Relaxed structures from a DFT study of a Si dangling bond (backed by three Si, a centre of the Pb family) near the interface of SiO2 on Si(110)

They can include metastable forms and reference structures, such as a clean host or a free molecule. Learned potentials proposed many of the starting structures, and made any amorphous part.

A reaction's end (H7O74Si152, net moment 1 μB), relaxed in r2SCAN:
233
Lattice="10.8886 0 0 0 11.5491 0 -0.1241 0.8352 31.0585" pbc="T T T"
Si 1.529 4.103 0.529
Si 1.503 0.318 0.609
Si 7.929 2.161 0.626
Si 7.961 6.085 0.639
Si 2.872 6.051 0.677
Si 1.439 7.9 0.668
Si 2.727 9.87 0.7
Si 6.634 0.21 0.834
Si 2.908 2.203 0.763
Si 6.675 4.135 0.845
Si 8.074 9.927 0.803
Si 6.688 8.039 0.853
Si 9.508 2.204 2.429
Si 0.034 4.119 2.428
Si 9.523 6.044 2.447
Si 0.017 0.301 2.49
Si -0.001 7.961 2.548
Si 9.547 9.911 2.617
Si 4.074 6.045 2.696
Si 3.995 9.887 2.689
Si 5.349 0.253 2.761
Si 4.053 2.21 2.786
Si 5.402 4.122 2.779
Si 5.386 7.998 2.772
Si 8.189 2.199 4.446
Si 1.296 0.285 4.506
Si 1.29 4.131 4.469
Si 8.191 6.046 4.454
Si 1.301 7.968 4.528
Si 6.821 0.275 4.572
Si 2.639 2.21 4.616
Si 6.839 4.124 4.593
Si 2.657 6.048 4.554
Si 6.832 7.975 4.595
Si 2.639 9.901 4.577
Si 8.185 9.904 4.553
Si 9.502 2.2 6.416
Si 10.852 4.13 6.421
Si 9.499 6.054 6.425
Si 5.428 0.281 6.474
Si 10.858 0.279 6.456
Si 4.06 2.207 6.492
Si 5.436 4.127 6.485
Si 4.061 6.047 6.456
Si 5.428 7.974 6.488
Si 10.858 7.973 6.469
Si 4.059 9.903 6.466
Si 9.509 9.902 6.488
Si 1.347 0.279 8.382
Si 6.775 0.279 8.399
Si 2.705 2.206 8.409
Si 8.138 2.203 8.35
Si 1.34 4.128 8.35
Si 6.779 4.128 8.407
Si 2.708 6.05 8.382
Si 8.134 6.056 8.357
Si 1.349 7.976 8.385
Si 6.772 7.979 8.419
Si 2.71 9.902 8.401
Si 8.135 9.903 8.399
Si -0.017 0.278 10.311
Si 5.418 0.279 10.32
Si 4.055 2.204 10.336
Si 9.506 2.201 10.273
Si -0.026 4.132 10.274
Si 5.42 4.129 10.327
Si 4.06 6.054 10.313
Si 9.506 6.06 10.275
Si -0.014 7.979 10.312
Si 5.42 7.98 10.35
Si 4.059 9.903 10.339
Si 9.513 9.901 10.309
Si 8.147 2.2 12.2
Si 1.327 4.134 12.205
Si 6.797 4.135 12.232
Si 2.694 6.057 12.227
Si 8.155 6.063 12.206
Si 8.161 9.901 12.234
Si 6.792 11.816 12.226
Si 2.684 2.205 12.251
Si 1.337 7.984 12.255
Si 6.788 7.988 12.275
Si 2.696 9.906 12.267
Si 1.328 11.823 12.259
Si 4.087 2.202 14.141
Si 9.517 2.193 14.11
Si -0.024 4.123 14.132
Si 5.423 4.133 14.142
Si 4.081 6.075 14.129
Si 9.514 6.072 14.125
Si 5.411 11.825 14.13
Si -0.013 7.987 14.196
Si 5.412 8 14.204
Si 4.034 9.91 14.216
Si 9.495 9.893 14.175
Si -0.025 11.817 14.199
Si 8.171 2.195 16.02
Si 1.474 4.087 15.951
Si 6.808 4.133 16.036
Si 2.712 6.061 16.026
Si 8.097 6.086 15.995
Si 8.065 9.911 16.05
Si 6.762 11.851 16.041
Si 2.813 2.161 16.103
Si 1.339 11.859 16.131
Si 1.316 7.973 16.159
Si 6.683 7.993 16.2
Si 2.679 9.907 16.179
Si 0.152 4.164 17.822
Si 9.534 5.964 17.813
Si 9.56 2.328 17.914
Si 9.451 9.943 17.919
Si 5.493 4.169 17.982
Si 3.992 5.982 17.981
Si 10.738 7.977 18.038
Si 5.473 11.796 18.006
Si 4.211 2.225 18.056
Si 5.252 7.937 18.176
Si 3.98 9.995 18.175
Si 0.357 0.68 18.265
H 1.376 1.652 18.771
O 8.555 2.802 19.132
O 8.642 5.557 19.148
O 0.957 4.238 19.272
O 3.025 5.896 19.313
O 8.627 10.185 19.318
O 6.458 11.7 19.327
O 6.382 4.239 19.381
O 0.517 11.05 19.436
O 3.494 2.466 19.529
O 3.078 10.377 19.529
O 6.101 7.654 19.582
Si 7.96 4.197 19.713
H 3.249 1.731 20.099
Si 1.851 5.225 20.195
Si 7.489 10.864 20.24
Si 0.315 7.85 20.344
Si 1.707 10.494 20.402
O 0.909 6.405 20.774
O 1.288 9.026 20.917
H 9.875 8.006 20.969
Si 6.147 8.18 21.104
O 6.752 9.68 21.062
O 8.287 4.153 21.268
O 8.12 11.9 21.305
O 2.447 4.467 21.476
O 1.843 11.474 21.675
O 4.663 8.251 21.77
O 6.997 7.195 22.088
O 3.076 2.043 22.34
O 4.931 3.947 22.345
Si 3.34 3.639 22.501
Si 8.723 4.607 22.733
Si 7.703 0.829 22.794
O 6.618 2.015 22.775
O 9.201 6.162 22.822
Si 2.034 0.947 22.92
O 9.947 3.707 23.25
Si 8.108 7.271 23.285
O 0.685 1.684 23.417
Si 6.077 3.411 23.372
Si 4.461 8.329 23.377
O 8.424 8.865 23.447
O 6.997 11.153 23.544
O 9.016 1.259 23.605
O 7.351 4.389 23.591
O 3.211 9.262 23.742
Si 10.196 2.284 23.98
O 2.922 3.987 24.039
O 4.128 6.851 23.975
O 5.829 8.91 24.039
Si 7.231 9.711 24.192
O 2.643 11.733 24.211
H 0.356 9.145 24.63
O 0.772 10.009 24.591
Si 2.368 10.222 24.736
O 5.342 3.256 24.818
O 7.825 6.851 24.846
Si 3.888 3.77 25.329
Si 3.608 6.685 25.508
O 10.138 2.534 25.586
O 2.006 6.965 25.608
O 7.607 9.94 25.746
O 10.294 7.159 25.906
O 9.079 4.883 26.126
O 3.982 5.214 26.067
Si 8.815 6.478 26.077
H 6.679 0.716 26.29
O 3.267 2.657 26.305
O 2.857 9.997 26.269
O 4.372 7.825 26.352
Si 9.468 3.439 26.749
Si 0.816 7.025 26.701
Si 6.771 10.889 26.778
O 5.306 10.267 26.936
Si 4.073 9.259 27.045
O 8.129 2.797 27.407
O 8.146 7.04 27.432
O 1.369 1.291 27.575
O 0.9 5.731 27.637
Si 2.65 2.259 27.731
O 1.022 8.282 27.682
O 10.475 3.582 28.012
O 7.475 10.853 28.233
O 9.861 12.012 28.345
O 2.182 3.609 28.501
O 9.69 9.409 28.492
O 3.738 1.462 28.63
Si 0.807 4.455 28.601
O 3.859 8.891 28.61
O 7.372 4.951 28.705
Si 0.538 12.108 28.748
O 5.923 2.833 28.847
Si 7.446 3.352 28.77
Si 7.417 6.549 28.782
Si 0.364 9.164 28.848
O 5.909 7.142 28.856
O 1.114 10.6 28.914
Si 8.931 10.788 28.881
Si 4.759 7.994 29.622
Si 4.805 2.045 29.694
O 8.298 2.911 30.089
O 0.573 4.883 30.143
O 8.294 6.981 30.088
O 0.668 1.32 30.174
O 0.48 8.495 30.313
O 3.761 6.998 30.423
O 5.533 0.883 30.549
O 8.855 10.869 30.488
O 5.513 8.997 30.638
H 3.543 10.705 30.615
O 4.01 3.027 30.704
H 5.591 5.031 30.772

A reaction's end (H7O74Si152, net moment 1 μB), relaxed in r2SCAN:
233
Lattice="10.8886 0 0 0 11.5491 0 -0.1241 0.8352 31.0585" pbc="T T T"
Si 1.528 4.093 0.539
Si 1.507 0.314 0.616
Si 7.93 2.154 0.624
Si 7.957 6.074 0.64
Si 2.87 6.044 0.679
Si 1.441 7.894 0.671
Si 2.728 9.864 0.707
Si 6.636 0.201 0.834
Si 2.914 2.196 0.77
Si 6.671 4.125 0.848
Si 8.076 9.917 0.81
Si 6.688 8.03 0.856
Si 9.505 2.191 2.43
Si 0.031 4.106 2.434
Si 9.52 6.03 2.448
Si 0.015 0.289 2.492
Si -0.006 7.948 2.547
Si 9.545 9.899 2.623
Si 4.073 6.032 2.697
Si 3.996 9.876 2.695
Si 5.351 0.239 2.764
Si 4.056 2.197 2.791
Si 5.402 4.109 2.784
Si 5.384 7.985 2.774
Si 8.186 2.183 4.449
Si 1.294 0.27 4.506
Si 1.288 4.115 4.474
Si 8.189 6.03 4.457
Si 1.298 7.952 4.529
Si 6.818 0.259 4.579
Si 2.637 2.193 4.618
Si 6.837 4.109 4.599
Si 2.655 6.032 4.556
Si 6.829 7.958 4.599
Si 2.636 9.886 4.581
Si 8.181 9.888 4.558
Si 9.5 2.184 6.419
Si 10.848 4.113 6.426
Si 9.496 6.038 6.427
Si 5.422 0.262 6.481
Si 10.854 0.261 6.453
Si 4.057 2.19 6.495
Si 5.431 4.109 6.491
Si 4.058 6.03 6.459
Si 5.423 7.956 6.492
Si 10.855 7.955 6.47
Si 4.055 9.885 6.471
Si 9.506 9.884 6.492
Si 1.344 0.262 8.374
Si 6.773 0.262 8.404
Si 2.7 2.191 8.409
Si 8.135 2.187 8.353
Si 1.334 4.111 8.355
Si 6.775 4.11 8.412
Si 2.702 6.032 8.384
Si 8.13 6.038 8.359
Si 1.344 7.958 8.387
Si 6.768 7.961 8.421
Si 2.706 9.884 8.405
Si 8.131 9.883 8.401
Si 4.056 2.19 10.329
Si 9.504 2.186 10.273
Si -0.03 4.112 10.278
Si 5.414 4.112 10.331
Si 4.059 6.038 10.312
Si 9.503 6.04 10.277
Si -0.023 7.958 10.314
Si 5.413 7.96 10.349
Si 4.059 9.888 10.339
Si 9.509 9.885 10.309
Si -0.027 11.809 10.296
Si 5.412 11.812 10.325
Si 2.677 2.185 12.235
Si 8.139 2.185 12.198
Si 1.331 4.124 12.209
Si 6.784 4.119 12.244
Si 2.7 6.043 12.23
Si 8.147 6.042 12.204
Si 8.151 9.884 12.231
Si 1.327 11.806 12.225
Si 6.783 11.804 12.233
Si 1.332 7.965 12.252
Si 6.783 7.971 12.272
Si 2.696 9.887 12.267
Si 4.071 2.178 14.136
Si 9.515 2.193 14.104
Si -0.023 4.117 14.137
Si 9.502 6.048 14.122
Si 4.09 6.066 14.134
Si -0.037 11.809 14.144
Si 5.408 4.107 14.165
Si -0.027 7.966 14.179
Si 5.421 7.993 14.21
Si 4.04 9.896 14.214
Si 9.501 9.883 14.158
Si 5.413 11.812 14.151
Si 8.206 2.204 16.04
Si 1.448 4.115 15.98
Si 8.065 6.04 15.984
Si 2.721 6.064 16.027
Si 2.749 2.162 16.064
Si 6.758 4.082 16.081
Si 1.298 7.963 16.146
Si 8.104 9.913 16.055
Si 1.308 11.835 16.078
Si 6.785 11.85 16.056
Si 6.724 7.993 16.187
Si 2.669 9.891 16.166
Si 9.475 5.941 17.808
Si 4.173 2.142 17.935
Si 9.633 2.352 17.934
Si 0.168 4.219 17.886
Si 4.015 5.997 17.97
Si 10.674 7.952 17.991
Si 9.439 9.967 17.969
Si 5.469 11.743 18
Si -0.045 11.845 18.009
Si 5.429 4.113 18.055
Si 5.314 7.921 18.145
Si 3.99 9.929 18.152
O 8.573 2.762 19.141
O 8.562 5.52 19.131
H 2.178 1.432 19.293
O 0.973 4.404 19.343
O 3.073 6.013 19.324
O 1.012 11.747 19.336
O 2.968 2.044 19.377
O 6.348 4.124 19.437
O 8.539 10.093 19.354
O 6.412 11.694 19.354
O 6.11 7.663 19.59
O 3.118 10.21 19.556
Si 7.943 4.142 19.72
Si 1.888 5.412 20.229
H 3.23 2.048 20.329
Si 0.219 7.948 20.273
Si 1.764 10.658 20.328
Si 7.438 10.839 20.262
O 0.905 9.364 20.715
O 1.04 6.65 20.83
H 9.781 7.932 20.917
Si 6.12 8.175 21.116
O 6.678 9.694 21.117
O 8.298 4.128 21.274
O 8.1 11.888 21.3
O 2.521 4.601 21.473
O 1.987 11.492 21.688
O 4.634 8.22 21.778
O 6.983 7.192 22.095
O 3.066 2.154 22.21
O 4.965 3.988 22.367
Si 3.365 3.742 22.516
Si 8.75 4.606 22.727
Si 7.72 0.836 22.791
O 6.618 2.014 22.786
O 9.203 6.166 22.802
Si 2.104 1.01 22.898
O 9.998 3.73 23.233
Si 8.108 7.27 23.277
O 0.74 1.708 23.405
Si 6.105 3.417 23.392
Si 4.452 8.347 23.384
O 8.425 8.864 23.438
O 9.059 1.287 23.547
O 7.394 4.371 23.609
O 7.037 11.171 23.577
O 3.219 9.309 23.743
Si 10.235 2.302 23.962
O 4.107 6.872 23.985
O 5.827 8.928 24.029
O 2.933 3.988 24.056
Si 7.241 9.711 24.195
O 2.772 11.83 24.181
O 0.827 10.199 24.563
H 0.363 9.368 24.685
Si 2.43 10.327 24.727
O 5.356 3.271 24.829
O 7.828 6.847 24.836
Si 3.906 3.784 25.354
Si 3.597 6.704 25.52
O 10.147 2.54 25.567
O 1.992 6.949 25.611
O 7.618 9.914 25.752
O 10.285 7.17 25.916
O 9.086 4.885 26.116
O 3.997 5.234 26.072
Si 8.81 6.479 26.078
O 3.278 2.669 26.315
O 4.349 7.858 26.349
O 2.886 10.067 26.263
H 6.725 12.254 26.285
Si 9.475 3.441 26.74
Si 0.807 7.035 26.709
Si 6.798 10.881 26.783
O 5.325 10.277 26.94
Si 4.076 9.292 27.052
O 8.136 2.798 27.397
O 8.128 7.036 27.426
O 1.369 1.306 27.573
Si 2.651 2.269 27.741
O 0.883 5.758 27.667
O 1.039 8.312 27.657
O 10.486 3.584 27.997
O 7.491 10.844 28.24
O 9.867 12.013 28.351
O 2.186 3.629 28.494
O 9.707 9.411 28.49
O 3.734 1.463 28.633
Si 0.803 4.462 28.61
O 3.859 8.912 28.612
O 7.356 4.945 28.687
O 5.926 2.817 28.836
Si 7.445 3.347 28.763
Si 7.4 6.544 28.778
O 5.892 7.14 28.844
Si 0.383 9.173 28.845
Si 0.545 12.116 28.751
O 1.129 10.611 28.91
Si 8.946 10.785 28.893
Si 4.752 7.998 29.622
Si 4.808 2.04 29.698
O 8.298 2.912 30.082
O 8.28 6.97 30.082
O 0.68 1.327 30.175
O 0.565 4.866 30.154
O 0.504 8.489 30.299
O 3.747 7.003 30.413
O 5.534 0.875 30.547
O 8.868 10.859 30.497
O 5.517 8.991 30.637
H 3.542 10.697 30.621
O 4.011 3.024 30.703
H 5.589 5.025 30.772

A reaction's end (H7O74Si152, net moment 1 μB), relaxed in r2SCAN:
233
Lattice="10.8886 0 0 0 11.5491 0 -0.1241 0.8352 31.0585" pbc="T T T"
Si 1.527 4.097 0.531
Si 1.505 0.317 0.605
Si 7.929 2.159 0.622
Si 7.962 6.082 0.636
Si 2.87 6.047 0.676
Si 1.44 7.899 0.667
Si 2.728 9.869 0.699
Si 6.634 0.209 0.833
Si 2.911 2.2 0.764
Si 6.674 4.133 0.843
Si 8.076 9.927 0.802
Si 6.692 8.037 0.852
Si 9.506 2.2 2.427
Si 0.033 4.116 2.428
Si 9.523 6.04 2.445
Si 0.017 0.299 2.485
Si -0.002 7.958 2.546
Si 9.546 9.909 2.616
Si 4.073 6.042 2.694
Si 3.995 9.884 2.688
Si 5.349 0.249 2.761
Si 4.055 2.207 2.788
Si 5.402 4.12 2.777
Si 5.386 7.995 2.769
Si 8.186 2.196 4.443
Si 1.296 0.283 4.499
Si 1.29 4.127 4.467
Si 8.19 6.042 4.452
Si 1.3 7.965 4.527
Si 6.819 0.271 4.573
Si 2.638 2.206 4.617
Si 6.836 4.121 4.593
Si 2.656 6.045 4.552
Si 6.83 7.971 4.593
Si 2.638 9.898 4.574
Si 8.183 9.901 4.551
Si 10.856 0.276 6.447
Si 9.499 2.196 6.411
Si 10.85 4.126 6.416
Si 9.496 6.051 6.423
Si 5.424 0.277 6.476
Si 4.057 2.204 6.495
Si 5.432 4.124 6.485
Si 4.058 6.044 6.455
Si 5.426 7.971 6.485
Si 10.855 7.969 6.466
Si 4.055 9.899 6.465
Si 9.507 9.899 6.486
Si 8.134 2.199 8.345
Si 1.336 4.125 8.343
Si 1.343 0.275 8.37
Si 6.771 0.276 8.401
Si 2.7 2.203 8.413
Si 6.776 4.124 8.407
Si 2.703 6.047 8.381
Si 8.131 6.052 8.354
Si 1.343 7.972 8.385
Si 6.77 7.975 8.414
Si 2.704 9.898 8.398
Si 8.132 9.899 8.397
Si 4.051 2.2 10.345
Si 9.5 2.197 10.267
Si -0.031 4.128 10.264
Si 5.415 4.124 10.329
Si 4.059 6.051 10.309
Si 9.498 6.054 10.274
Si -0.021 7.975 10.313
Si 5.417 7.977 10.342
Si 4.056 9.899 10.334
Si 9.504 9.899 10.31
Si -0.023 11.823 10.294
Si 5.412 11.825 10.324
Si 8.137 2.195 12.194
Si 1.329 4.135 12.188
Si 6.779 4.123 12.242
Si 2.7 6.053 12.225
Si 8.137 6.056 12.201
Si 1.338 7.977 12.25
Si 8.149 9.9 12.238
Si 1.331 11.815 12.227
Si 6.773 11.82 12.24
Si 2.677 2.201 12.264
Si 6.781 7.987 12.268
Si 2.699 9.901 12.264
Si 9.525 2.191 14.088
Si -0.036 4.133 14.094
Si 4.084 6.074 14.132
Si 9.496 6.069 14.115
Si -0.025 11.807 14.148
Si 4.052 2.196 14.18
Si 5.406 4.115 14.165
Si -0.012 7.974 14.186
Si 5.417 7.998 14.203
Si 4.035 9.904 14.219
Si 9.5 9.883 14.167
Si 5.403 11.83 14.163
Si 1.434 4.143 15.922
Si 8.219 2.2 16.019
Si 2.724 6.069 16.031
Si 8.082 6.06 15.99
Si 6.808 11.845 16.041
Si 6.804 4.099 16.052
Si 8.086 9.89 16.054
Si 1.3 11.81 16.096
Si 1.306 7.963 16.156
Si 6.699 7.984 16.189
Si 2.673 9.889 16.172
Si 2.694 2.164 16.267
H 1.964 2.321 17.68
Si 0.171 4.207 17.838
Si 9.507 5.953 17.815
Si 9.643 2.335 17.916
Si 5.494 4.116 18.011
Si 4.035 5.964 17.975
Si 10.699 7.964 18.009
Si 9.418 9.946 17.964
Si -0.067 11.809 18.032
Si 5.512 11.755 17.989
Si 4.233 2.15 18.111
Si 5.279 7.927 18.16
Si 3.998 9.97 18.155
O 8.596 2.781 19.119
O 8.605 5.543 19.144
O 0.981 4.363 19.282
O 3.119 5.908 19.339
O 6.465 11.651 19.332
O 6.389 4.17 19.409
O 8.556 10.03 19.377
O 0.835 11.581 19.392
O 3.352 2.162 19.516
O 3.141 10.306 19.539
O 6.091 7.663 19.592
Si 7.977 4.159 19.714
Si 1.902 5.318 20.215
H 3.74 1.827 20.332
Si 0.3 7.926 20.299
Si 1.77 10.666 20.345
Si 7.461 10.802 20.273
O 1.053 6.569 20.79
O 1.087 9.266 20.768
H 9.863 7.95 20.945
Si 6.105 8.163 21.124
O 6.674 9.678 21.131
O 8.329 4.12 21.267
O 8.112 11.861 21.307
O 2.465 4.508 21.485
O 1.972 11.483 21.718
O 4.618 8.208 21.782
O 6.968 7.179 22.101
O 3.13 2.096 22.386
O 4.95 3.987 22.354
Si 3.354 3.7 22.532
Si 8.75 4.604 22.727
Si 7.713 0.833 22.786
O 6.614 2.014 22.757
O 9.196 6.168 22.803
Si 2.092 0.977 22.942
O 9.992 3.735 23.258
Si 8.096 7.264 23.28
O 0.724 1.698 23.419
Si 6.093 3.414 23.369
Si 4.436 8.33 23.388
O 8.405 8.86 23.443
O 9.039 1.295 23.556
O 7.381 4.371 23.588
O 7.025 11.175 23.579
O 3.185 9.263 23.757
Si 10.226 2.298 23.968
O 4.127 6.854 24.001
O 5.805 8.935 24.026
O 2.94 4.05 24.066
Si 7.22 9.713 24.193
O 2.685 11.764 24.245
H 0.346 9.214 24.627
O 0.773 10.073 24.611
O 5.355 3.264 24.815
O 7.827 6.84 24.842
Si 2.373 10.253 24.751
Si 3.912 3.791 25.348
Si 3.621 6.689 25.536
O 10.14 2.528 25.578
O 2.016 6.947 25.633
O 7.587 9.912 25.755
O 10.297 7.157 25.906
O 9.085 4.878 26.126
O 4.022 5.226 26.101
Si 8.818 6.473 26.074
H 6.697 0.708 26.282
O 3.28 2.671 26.308
O 2.855 10.008 26.284
O 4.379 7.842 26.365
Si 9.471 3.432 26.743
Si 0.814 7.022 26.71
Si 6.772 10.885 26.781
O 5.299 10.287 26.96
Si 4.07 9.273 27.06
O 8.13 2.794 27.402
O 8.146 7.036 27.429
O 1.375 1.294 27.568
Si 2.654 2.264 27.728
O 0.881 5.736 27.657
O 1.023 8.286 27.682
O 10.478 3.569 28.007
O 7.48 10.855 28.235
O 9.866 12.015 28.342
O 2.182 3.613 28.499
O 9.692 9.412 28.493
O 3.738 1.464 28.63
Si 0.8 4.448 28.606
O 3.854 8.893 28.622
O 7.371 4.948 28.701
Si 0.544 12.111 28.742
O 5.926 2.829 28.845
Si 7.448 3.349 28.765
Si 7.416 6.547 28.778
Si 0.366 9.167 28.848
O 5.909 7.141 28.855
O 1.118 10.603 28.913
Si 8.936 10.792 28.881
Si 4.759 7.991 29.626
Si 4.806 2.044 29.694
O 8.299 2.909 30.086
O 8.294 6.977 30.085
O 0.676 1.324 30.168
O 0.565 4.865 30.151
O 0.481 8.497 30.312
O 3.763 6.992 30.425
O 5.532 0.881 30.549
O 8.86 10.875 30.489
O 5.515 8.994 30.641
H 3.544 10.703 30.614
O 4.012 3.027 30.705
H 5.591 5.03 30.771

A reaction's end (H7O74Si152, net moment 1 μB), relaxed in r2SCAN:
233
Lattice="10.8886 0 0 0 11.5491 0 -0.1241 0.8352 31.0585" pbc="T T T"
Si 1.529 4.099 0.529
Si 1.505 0.316 0.605
Si 7.929 2.158 0.625
Si 7.964 6.083 0.639
Si 2.873 6.048 0.676
Si 1.442 7.898 0.665
Si 2.729 9.869 0.697
Si 6.631 0.208 0.826
Si 2.909 2.2 0.758
Si 6.676 4.133 0.843
Si 8.075 9.927 0.8
Si 6.692 8.037 0.854
Si 9.507 2.2 2.427
Si 0.033 4.116 2.426
Si 9.524 6.041 2.446
Si 0.016 0.298 2.484
Si -0.001 7.959 2.544
Si 9.546 9.908 2.615
Si 4.075 6.043 2.694
Si 3.995 9.884 2.686
Si 5.349 0.249 2.756
Si 4.056 2.207 2.778
Si 5.403 4.12 2.776
Si 5.386 7.996 2.77
Si 8.187 2.196 4.443
Si 1.295 0.282 4.499
Si 1.289 4.127 4.465
Si 8.191 6.043 4.452
Si 1.3 7.964 4.525
Si 8.184 9.9 4.55
Si 6.82 0.27 4.567
Si 2.638 2.206 4.604
Si 6.838 4.121 4.591
Si 2.656 6.044 4.551
Si 6.831 7.971 4.593
Si 2.637 9.897 4.573
Si 10.855 0.275 6.447
Si 9.499 2.196 6.412
Si 10.849 4.127 6.415
Si 9.496 6.051 6.424
Si 5.426 0.276 6.468
Si 4.059 2.203 6.476
Si 5.434 4.123 6.482
Si 4.06 6.043 6.452
Si 5.426 7.97 6.484
Si 10.856 7.969 6.465
Si 4.057 9.899 6.462
Si 9.507 9.897 6.486
Si 8.134 2.199 8.346
Si 1.336 4.125 8.342
Si 1.344 0.273 8.369
Si 6.772 0.274 8.394
Si 2.7 2.202 8.384
Si 6.776 4.125 8.407
Si 2.705 6.046 8.377
Si 8.131 6.053 8.357
Si 1.346 7.971 8.381
Si 6.768 7.974 8.416
Si 2.706 9.897 8.396
Si 8.132 9.897 8.397
Si 4.053 2.2 10.302
Si 9.505 2.197 10.266
Si -0.03 4.13 10.266
Si 5.415 4.126 10.328
Si 4.054 6.051 10.309
Si 9.5 6.056 10.278
Si -0.016 7.973 10.309
Si 5.414 7.977 10.345
Si 4.051 9.898 10.335
Si 9.509 9.894 10.309
Si -0.022 11.82 10.297
Si 5.412 11.822 10.314
Si 2.67 2.2 12.2
Si 8.144 2.195 12.191
Si 1.323 4.135 12.197
Si 6.791 4.127 12.238
Si 2.691 6.056 12.225
Si 8.142 6.059 12.208
Si 8.157 9.895 12.236
Si 1.322 11.815 12.24
Si 6.793 11.811 12.218
Si 1.323 7.978 12.258
Si 6.781 7.986 12.27
Si 2.692 9.899 12.268
Si 4.087 2.185 14.069
Si 9.511 2.192 14.102
Si -0.045 4.132 14.114
Si 4.089 6.068 14.121
Si 9.477 6.063 14.143
Si 5.424 11.822 14.126
Si 5.42 4.117 14.155
Si -0.037 7.98 14.197
Si 5.419 7.994 14.208
Si 4.043 9.909 14.213
Si 9.474 9.893 14.192
Si -0.036 11.811 14.174
Si 2.714 2.16 15.923
Si 1.465 4.112 15.923
Si 8.192 2.199 16.03
Si 8.063 6.037 16.035
Si 2.724 6.069 16.013
Si 6.75 4.081 16.097
Si 1.329 7.977 16.132
Si 8.048 9.912 16.087
Si 1.317 11.847 16.118
Si 6.749 11.868 16.06
Si 6.695 7.982 16.201
Si 2.683 9.911 16.167
Si 0.188 4.182 17.825
Si 9.564 5.968 17.817
Si 9.62 2.341 17.925
Si 4.011 5.994 17.965
Si 10.744 7.981 17.988
Si 9.44 9.944 17.959
Si 5.486 11.78 18.047
Si 5.462 4.142 18.099
Si -0.064 11.823 18.056
Si 5.272 7.945 18.162
Si 3.974 9.988 18.17
O 2.75 2.03 18.727
Si 4.404 2.163 18.824
O 8.57 2.827 19.109
H 2.213 2.714 19.158
O 8.771 5.58 19.219
O 6.604 11.549 19.237
O 1.055 4.268 19.272
O 3.05 5.994 19.307
O 6.467 4.376 19.403
O 8.688 9.992 19.438
O 3.084 10.289 19.537
O 0.75 11.535 19.458
O 6.093 7.666 19.587
Si 8.035 4.229 19.734
Si 1.894 5.326 20.203
H 4.787 2.17 20.263
Si 0.273 7.908 20.298
Si 7.541 10.764 20.272
Si 1.733 10.636 20.378
O 0.969 6.508 20.784
O 1.085 9.216 20.812
H 9.825 7.935 20.915
Si 6.129 8.156 21.122
O 6.729 9.658 21.128
O 8.361 4.116 21.288
O 8.13 11.861 21.305
O 2.527 4.488 21.42
O 1.95 11.456 21.745
O 4.643 8.219 21.782
O 6.985 7.165 22.1
O 3.098 2.097 22.384
O 4.968 3.98 22.356
Si 3.373 3.684 22.517
Si 7.719 0.826 22.785
O 6.621 2.005 22.764
Si 8.767 4.597 22.754
O 9.211 6.161 22.828
Si 2.09 0.968 22.953
O 10.008 3.728 23.284
Si 8.104 7.257 23.289
O 0.718 1.676 23.44
Si 6.102 3.404 23.376
Si 4.453 8.333 23.389
O 8.419 8.851 23.449
O 9.036 1.29 23.569
O 7.393 4.358 23.604
O 7.032 11.162 23.571
O 3.206 9.269 23.758
Si 10.227 2.284 23.987
O 2.947 4.069 24.041
O 4.131 6.856 23.994
O 5.824 8.923 24.034
Si 7.235 9.707 24.196
O 2.697 11.765 24.256
H 0.364 9.205 24.611
O 0.787 10.066 24.606
O 5.35 3.259 24.816
O 7.823 6.835 24.849
Si 2.386 10.252 24.753
Si 3.905 3.795 25.333
Si 3.621 6.691 25.529
O 10.14 2.515 25.595
O 2.017 6.954 25.625
O 7.602 9.916 25.757
O 10.297 7.155 25.903
O 9.089 4.875 26.129
O 4.016 5.226 26.093
Si 8.82 6.47 26.078
H 6.699 0.706 26.281
O 3.256 2.679 26.288
O 2.86 10.003 26.287
O 4.382 7.837 26.364
Si 0.816 7.023 26.704
Si 9.472 3.43 26.752
Si 6.778 10.884 26.781
O 5.308 10.278 26.956
Si 4.077 9.268 27.06
O 8.129 2.794 27.407
O 8.153 7.036 27.433
O 1.375 1.293 27.566
O 0.887 5.733 27.646
Si 2.652 2.267 27.717
O 1.024 8.283 27.68
O 10.477 3.572 28.017
O 7.482 10.856 28.237
O 9.867 12.014 28.343
O 2.183 3.612 28.496
O 9.694 9.412 28.492
O 3.746 1.47 28.609
Si 0.804 4.452 28.603
O 3.859 8.89 28.622
O 7.381 4.95 28.709
Si 0.545 12.11 28.741
O 5.926 2.839 28.847
Si 7.45 3.352 28.77
Si 7.423 6.549 28.783
Si 0.368 9.166 28.846
O 5.914 7.141 28.858
O 1.12 10.602 28.911
Si 8.939 10.792 28.882
Si 4.763 7.989 29.627
Si 4.805 2.047 29.684
O 8.301 2.906 30.09
O 0.571 4.875 30.147
O 8.299 6.983 30.089
O 0.677 1.323 30.167
O 0.484 8.496 30.31
O 3.766 6.99 30.426
O 5.531 0.883 30.54
O 8.863 10.872 30.49
O 5.515 8.993 30.643
H 3.545 10.704 30.612
O 4.005 3.025 30.694
H 5.592 5.029 30.771
